Relaxed point defects in As2O5 (P41212)

Each is one defect in a periodic cell, named by the atoms that it adds and removes. Nearby atoms may have rearranged, and its site needn't be the most stable one. Unless it was free, the lattice is the bulk crystal's, which may come from another functional.

Ge in place of one As atom (As23GeO60, charge +1), loosely relaxed in r2SCAN:
84
Lattice="0 8.6098 4.6333 -8.6098 0 4.6333 8.6098 0 9.2667" pbc="T T T"
O -2.192 0.273 1.576
O -0.326 0.52 3.262
O 1.38 2.323 3.66
O -2.229 4.45 4.348
O -3.005 1.991 4.535
As 0.866 0.854 4.632
Ge -7.55 1.061 4.634
O -4.824 3.787 4.634
O 0.124 8.08 5.244
O -0.236 2.084 5.399
O 2.272 1.291 5.746
As -1.884 1.849 5.784
As -5.171 5.122 5.79
O -6.273 1.26 5.869
O -1.517 6.331 5.971
O -2.111 0.194 6.139
O -6.418 4.076 6.617
O 2.199 4.107 6.582
O -5.605 6.569 6.833
O 3.018 6.616 6.841
As 2.458 2.455 6.947
O -3.816 4.764 6.927
As -6.113 2.456 7.046
As -0.992 7.772 6.964
O -2.002 2.949 7.056
O -4.457 2.185 7.346
O 4.111 2.199 7.313
O 0.284 6.578 7.49
As -3.426 3.465 8.112
As 5.161 3.465 8.11
As -6.698 6.798 8.09
As 1.889 6.793 8.073
O -0.495 0.43 8.176
O 1.295 2.269 8.15
O -2.24 7.36 8.161
O -6.431 8.44 8.41
O 2.151 8.43 8.472
O -2.152 4.519 8.893
O -2.94 2.02 9.219
O 5.684 2.052 9.175
As 0.857 0.867 9.266
O -4.76 3.834 9.262
O 3.834 3.851 9.267
O 2.015 5.666 9.313
As -2.438 6.144 9.322
O -6.562 5.681 9.355
O -4.091 6.41 9.602
O 4.514 6.457 9.637
O -0.175 2.152 10.059
O 2.328 1.377 10.238
As 6.797 1.914 10.441
As -5.147 5.16 10.419
As 3.461 5.182 10.418
O 0.429 8.112 10.357
As -1.813 1.893 10.457
O -1.314 6.293 10.556
O -2.035 0.289 11.042
O 2.184 4.148 11.185
As 2.458 2.493 11.487
O 2.944 6.605 11.475
O -3.818 4.792 11.581
O 4.761 4.793 11.605
As -0.85 7.762 11.584
O -1.99 3.022 11.689
O 6.567 3.008 11.698
O 4.077 2.19 11.919
O 0.19 6.501 12.396
O 6.326 7.1 12.562
O -2.32 7.301 12.613
O 1.258 2.333 12.66
As 5.12 3.439 12.743
As 1.846 6.724 12.749
O 2.086 8.371 13.136
O -0.531 0.126 13.298
O -2.199 4.523 13.56
As -2.471 6.174 13.844
As 6.097 6.1 13.898
O 1.988 5.604 13.999
O 4.446 6.381 14.18
O -0.169 2.181 14.759
O -1.255 6.372 15.005
O 0.517 8.285 15.272
As -0.843 7.622 16.199
O 0.267 6.424 16.959

Ge in place of one As atom (As23GeO60, atomic moments summing to 0.9 μB), loosely relaxed in r2SCAN:
84
Lattice="0 8.6098 4.6333 -8.6098 0 4.6333 8.6098 0 9.2667" pbc="T T T"
O -2.125 0.217 1.523
O -0.486 0.483 3.493
O 1.338 2.28 3.576
O -2.2 4.502 4.296
As 0.854 0.858 4.639
O -2.984 2.032 4.557
As -2.456 6.154 4.632
O -0.201 2.115 5.45
O -6.294 1.331 5.735
O 2.286 1.33 5.702
As -1.858 1.866 5.797
As -5.153 5.147 5.796
O 0.442 8.126 5.842
O -1.34 6.339 5.884
O -2.106 0.209 6.142
O -6.407 4.102 6.615
O 2.188 4.102 6.601
O -5.629 6.566 6.841
As 2.448 2.451 6.949
O -3.814 4.785 6.948
O 2.95 6.581 6.851
As -6.145 2.447 6.961
As -0.876 7.765 6.97
O -2.013 2.977 7.054
O -4.489 2.205 7.318
O 4.098 2.19 7.301
O 0.17 6.5 7.804
O -2.303 7.285 8.025
O -0.477 0.479 8.11
As -3.449 3.465 8.113
As 5.149 3.452 8.113
As -6.737 6.757 8.101
As 1.835 6.751 8.104
O 1.321 2.284 8.189
O -6.468 8.377 8.452
O 2.099 8.406 8.452
O -2.188 4.515 8.925
O -2.971 2.034 9.18
O 5.616 2.035 9.192
As 0.854 0.856 9.26
O -4.775 3.829 9.274
O 3.824 3.838 9.26
O -6.579 5.621 9.344
As -2.454 6.165 9.278
O 2.031 5.646 9.356
O -4.106 6.42 9.625
O 4.515 6.423 9.61
O -0.209 2.101 10.078
O 2.282 1.348 10.313
As -1.863 1.837 10.428
As 6.756 1.875 10.431
As -5.16 5.153 10.422
As 3.462 5.163 10.421
O 0.481 8.14 10.428
O -1.328 6.339 10.517
O -2.113 0.172 10.729
O 2.201 4.126 11.216
O 2.977 6.599 11.483
As 2.441 2.468 11.569
O -3.831 4.781 11.583
O 4.782 4.796 11.586
As -0.844 7.768 11.583
O -2.032 2.95 11.684
O 6.562 2.978 11.694
O 4.093 2.204 11.924
O 0.205 6.505 12.392
O -2.275 7.279 12.645
O 6.333 7.262 12.64
O -0.493 0.437 12.7
As 5.141 3.457 12.739
As 1.862 6.754 12.737
O 1.314 2.313 12.783
O 2.111 8.411 13.082
O -2.192 4.505 13.542
Ge 0.876 0.879 13.899
O 3.819 3.825 13.9
As -2.446 6.157 13.888
O 2.027 5.632 13.982
O 4.503 6.412 14.238
O -0.234 2.145 14.712
O 0.486 8.131 15.047
O -1.319 6.311 15.134
As -0.847 7.736 16.196
O 0.215 6.486 17.008

Ge in place of one As atom (As23GeO60, charge +3), loosely relaxed in r2SCAN:
84
Lattice="0 8.6098 4.6333 -8.6098 0 4.6333 8.6098 0 9.2667" pbc="T T T"
O -2.093 0.304 1.639
O -0.461 0.598 3.621
O 1.422 2.326 3.646
O -2.301 4.588 4.401
As -7.708 0.884 4.643
O -2.955 1.987 4.639
As 0.96 0.899 4.735
O -0.135 2.156 5.534
O -6.328 1.273 5.811
O 2.378 1.334 5.767
O 0.37 8.107 5.758
As -1.778 1.835 5.856
O -2.578 5.231 6.016
O -2.082 0.183 6.115
O -6.312 4.127 6.645
O 2.261 4.108 6.582
O -3.657 4.817 6.617
O -5.598 6.566 6.805
O 3.023 6.629 6.822
As -6.104 2.459 6.994
As 2.516 2.473 7.012
O -1.979 2.911 7.142
As -0.776 7.995 7.092
O -4.42 2.216 7.28
O 4.183 2.238 7.321
O 0.199 6.575 7.681
O -2.202 7.087 7.765
As 1.873 6.801 8.036
O -0.454 0.534 8.055
As 5.214 3.51 8.109
As -6.701 6.759 8.09
O 1.421 2.287 8.272
As -3.346 3.275 8.279
O 2.129 8.439 8.446
O -6.44 8.396 8.518
O -2.158 4.491 8.896
O -4.743 3.902 9.13
O 5.698 2.084 9.197
As -2.403 6.16 9.211
As 0.838 0.822 9.266
O -2.962 1.949 9.333
O 3.88 3.839 9.307
O -6.53 5.639 9.342
O 1.97 5.634 9.265
O -4.054 6.439 9.525
O 4.463 6.441 9.578
O -0.173 2.11 10.085
As 3.363 5.195 10.304
O 2.244 1.235 10.421
As -5.108 5.186 10.403
O -1.294 6.384 10.438
O 0.539 8.15 10.444
As 6.795 1.939 10.455
As -1.782 1.847 10.563
O -2.112 0.226 10.906
O 2.235 4.105 11.22
O 2.932 6.565 11.45
O -3.777 4.816 11.547
As 2.457 2.438 11.573
As -0.822 7.787 11.571
O -1.945 3.062 11.708
O 4.824 4.859 11.687
O 6.599 3.033 11.755
O 4.143 2.195 11.872
O 0.151 6.491 12.344
O -0.327 0.589 12.662
As 1.794 6.742 12.702
O -2.256 7.328 12.672
As 5.145 3.3 12.828
O 1.474 2.338 12.938
Ge 5.512 6.089 12.86
O 6.586 7.421 12.957
O 2.101 8.367 13.101
O -2.177 4.564 13.586
O 3.783 3.77 13.891
O 1.78 5.535 13.917
As -2.464 6.214 13.904
O 4.158 6.465 13.929
O -0.149 2.141 14.769
As 3.258 5.232 14.839
O 0.371 8.051 14.958
O -1.608 6.351 15.365
As -0.81 7.792 16.294
O 0.271 6.5 16.984

Ge in place of one As atom (As23GeO60, charge +2, atomic moments summing to 0.9 μB), loosely relaxed in r2SCAN:
84
Lattice="0 8.6098 4.6333 -8.6098 0 4.6333 8.6098 0 9.2667" pbc="T T T"
O -2.093 0.282 1.604
O -0.38 0.693 3.545
O 1.559 2.303 3.725
O -2.285 4.532 4.221
O -2.845 1.966 4.534
O -4.79 3.718 4.616
As -7.687 0.828 4.661
As 0.977 0.875 4.748
O -0.081 2.15 5.55
As -1.748 1.896 5.825
O 0.356 8.054 5.765
O -6.322 1.189 5.868
O 2.361 1.219 5.856
O -2.087 0.263 6.174
O -2.683 5.519 6.421
O -6.347 4.071 6.612
O 2.225 4.059 6.554
O -5.712 6.554 6.718
O 2.888 6.607 6.749
O -3.781 4.87 6.817
As -6.068 2.424 6.994
As 2.533 2.443 7.015
O -1.96 3.056 7.034
As -0.779 8.029 7.119
O -4.373 2.251 7.239
O 4.215 2.26 7.259
O 0.135 6.582 7.741
O -0.373 0.589 8.033
O -2.218 7.333 7.993
As 5.225 3.535 8.077
As -6.746 6.708 8.053
As 1.835 6.748 8.054
As -3.321 3.374 8.21
O 1.526 2.273 8.348
O -6.441 8.323 8.544
O 2.132 8.376 8.482
O -2.136 4.56 8.913
O 5.787 2.058 9.06
O -2.837 1.991 9.186
O -4.692 3.823 9.225
O 1.982 5.532 9.22
As 0.876 0.805 9.304
O 3.93 3.799 9.322
O -6.542 5.537 9.255
As -2.433 6.21 9.278
O -4.111 6.42 9.516
O 4.424 6.435 9.536
O -0.12 2.111 10.118
As 3.387 5.162 10.328
As 6.817 1.904 10.373
As -5.149 5.156 10.384
O 0.453 8.099 10.379
O 2.261 1.163 10.488
As -1.762 1.896 10.503
O -1.42 6.389 10.592
O -2.126 0.294 10.908
O 2.229 4.045 11.192
O 2.834 6.565 11.387
As 2.503 2.402 11.603
O 6.59 3.046 11.587
O -1.964 3.158 11.596
O -3.851 4.878 11.597
O 4.747 4.902 11.639
As -0.84 7.831 11.61
O 4.195 2.199 11.857
O 0.124 6.531 12.39
O -0.309 0.582 12.668
As 1.786 6.71 12.71
As 5.233 3.336 12.789
O -2.245 7.45 12.774
Ge 5.557 6.037 12.903
O 6.515 7.463 12.939
O 1.543 2.282 12.982
O 2.122 8.322 13.148
O -2.162 4.612 13.533
O 1.786 5.444 13.858
As -2.496 6.245 13.909
O 4.14 6.405 13.899
O -0.112 2.094 14.759
As 3.266 5.158 14.813
O 0.328 8.038 14.959
O -1.658 6.371 15.379
As -0.859 7.812 16.303
O 0.207 6.502 17.001

Ge in place of one As atom (As47GeO120, charge -1), loosely relaxed in r2SCAN:
168
Lattice="-8.6098 -8.6098 -4.6333 -8.6098 8.6098 -4.6333 0 0 -13.9" pbc="T T T"
O -14.254 -2.039 -20.937
As -14.757 2.441 -20.852
O -13.094 2.214 -20.483
As -12.064 3.469 -19.688
O -15.113 -0.212 -19.336
O -10.804 -4.099 -18.885
O -10.802 4.503 -18.871
O -11.57 2.032 -18.618
As -11.058 -2.449 -18.534
O -13.39 3.828 -18.525
O -12.71 -2.189 -18.186
O -8.835 -6.454 -17.71
O -8.804 2.11 -17.715
O -14.933 1.331 -17.463
As -10.453 -6.741 -17.375
O -16.732 -0.474 -17.365
O -8.127 -0.481 -17.372
As -10.46 1.864 -17.368
O -9.943 -2.273 -17.282
O -9.964 6.319 -17.269
O -8.135 8.117 -17.318
O -10.716 0.207 -17.025
O -6.425 4.095 -16.565
O -6.392 -4.495 -16.541
O -14.249 -2.023 -16.312
O -5.634 -2.018 -16.307
O -12.447 -3.819 -16.213
As -9.454 -0.843 -16.215
As -6.161 2.445 -16.216
O -10.669 -5.633 -16.112
O -10.627 2.977 -16.115
O -13.111 2.203 -15.871
O -4.512 2.184 -15.866
O -8.407 -2.108 -15.402
O -8.434 6.488 -15.363
As -15.361 -1.852 -15.058
As -6.75 -1.858 -15.057
O -10.885 -1.331 -15.15
O -9.092 0.481 -15.056
As -12.067 3.471 -15.057
As -3.461 3.451 -15.054
As -6.775 6.748 -15.065
O -7.257 -6.326 -14.951
O -7.28 2.274 -14.967
O -15.102 -0.197 -14.722
O -6.501 -0.201 -14.709
O -10.809 -4.101 -14.242
O -10.802 4.512 -14.24
O -11.579 2.031 -13.994
O -2.99 2.039 -13.977
As -7.764 -7.759 -13.903
As -11.062 -2.449 -13.9
As -2.445 -2.445 -13.9
As -16.369 0.848 -13.896
As -7.766 0.845 -13.899
O -4.792 3.829 -13.901
O -6.585 -2.969 -13.803
O -6.583 5.639 -13.807
O -12.714 -2.196 -13.557
O -4.107 -2.197 -13.558
O -8.808 -6.49 -13.077
O -8.813 2.112 -13.088
O -14.933 1.36 -12.855
O -6.338 1.335 -12.833
As -10.464 -6.751 -12.742
As -5.142 -3.459 -12.742
O -9.945 -2.273 -12.65
O -8.131 -0.479 -12.741
As -10.469 1.864 -12.738
As -5.155 5.155 -12.745
O -9.943 6.335 -12.646
O -10.721 0.206 -12.395
O -2.124 0.217 -12.381
O -6.41 -4.5 -11.926
O -6.425 4.105 -11.932
O -14.242 -2.058 -11.686
O -5.635 -2.018 -11.683
As -6.161 -6.159 -11.584
O -12.43 -3.837 -11.587
O -3.818 -3.817 -11.581
As -9.457 -0.843 -11.583
As -0.835 -0.834 -11.593
As -6.169 2.453 -11.583
O -10.634 -5.64 -11.487
O -10.63 2.979 -11.489
O -13.108 2.221 -11.255
O -4.522 2.189 -11.228
O -8.405 -2.106 -10.774
O -8.405 6.498 -10.774
O -10.886 -1.334 -10.516
O -2.287 -1.324 -10.522
O -9.086 -8.123 -10.431
As -15.353 -1.844 -10.425
As -6.748 -1.849 -10.432
O -9.094 0.483 -10.427
O -0.495 0.478 -10.388
As -12.074 3.472 -10.428
As -3.465 3.457 -10.427
O -7.283 -6.324 -10.341
O -7.287 2.283 -10.333
O -15.066 -0.226 -10.089
O -6.501 -0.193 -10.086
O -10.8 -4.101 -9.614
O -10.801 4.51 -9.613
O -11.579 2.032 -9.364
O -4.78 -4.774 -9.274
As -11.061 -2.45 -9.265
As -2.44 -2.435 -9.273
As -7.768 0.849 -9.268
O -2.984 2.03 -9.345
O -4.79 3.822 -9.267
O -6.575 -2.956 -9.179
O -6.582 5.628 -9.187
O -12.71 -2.195 -8.914
O -4.098 -2.183 -8.925
O -8.823 -6.5 -8.464
O -8.813 2.112 -8.454
O -6.334 1.33 -8.203
O -14.891 1.35 -8.187
As -5.137 -3.45 -8.113
O -8.128 -0.478 -8.111
As -10.471 1.864 -8.108
As -5.155 5.147 -8.105
O -8.13 8.12 -8.139
O -9.941 -2.272 -8.017
O -9.935 6.325 -8.016
O -10.717 0.206 -7.762
O -2.112 0.205 -7.759
O -6.393 -4.479 -7.316
O -6.423 4.09 -7.304
As -6.17 -6.144 -6.95
O -12.442 -3.832 -6.95
O -3.811 -3.808 -6.954
O -5.63 -2.011 -7.046
As -6.16 2.444 -6.95
O -10.648 -5.644 -6.862
As -9.45 -0.841 -6.95
As -0.841 -0.84 -6.948
O -10.625 2.975 -6.853
O -12.421 4.795 -6.947
O -4.508 2.186 -6.602
O -8.394 6.484 -6.154
O -8.402 -2.106 -6.138
O -10.881 -1.33 -5.883
O -2.278 -1.333 -5.887
As -6.744 -1.859 -5.792
O -9.088 0.482 -5.789
As -3.458 3.454 -5.789
O -7.275 -6.284 -5.728
O -7.276 2.273 -5.698
O -6.497 -0.202 -5.444
O -2.974 2.028 -4.725
Ge -7.754 -7.752 -4.634
O -4.779 -4.775 -4.633
As -2.441 -2.442 -4.628
As -7.761 0.843 -4.631
O -4.783 3.818 -4.633
O -6.573 5.62 -4.554
O -6.579 -2.965 -4.535
O -4.101 -2.19 -4.288
O -6.33 1.328 -3.566
As -5.141 -3.46 -3.468
As -1.862 1.837 -3.469
As -5.161 5.148 -3.479
O -2.122 0.178 -3.17
As -0.836 -0.836 -2.307
O -2.295 -1.358 -1.268
O -0.5 0.467 -1.206
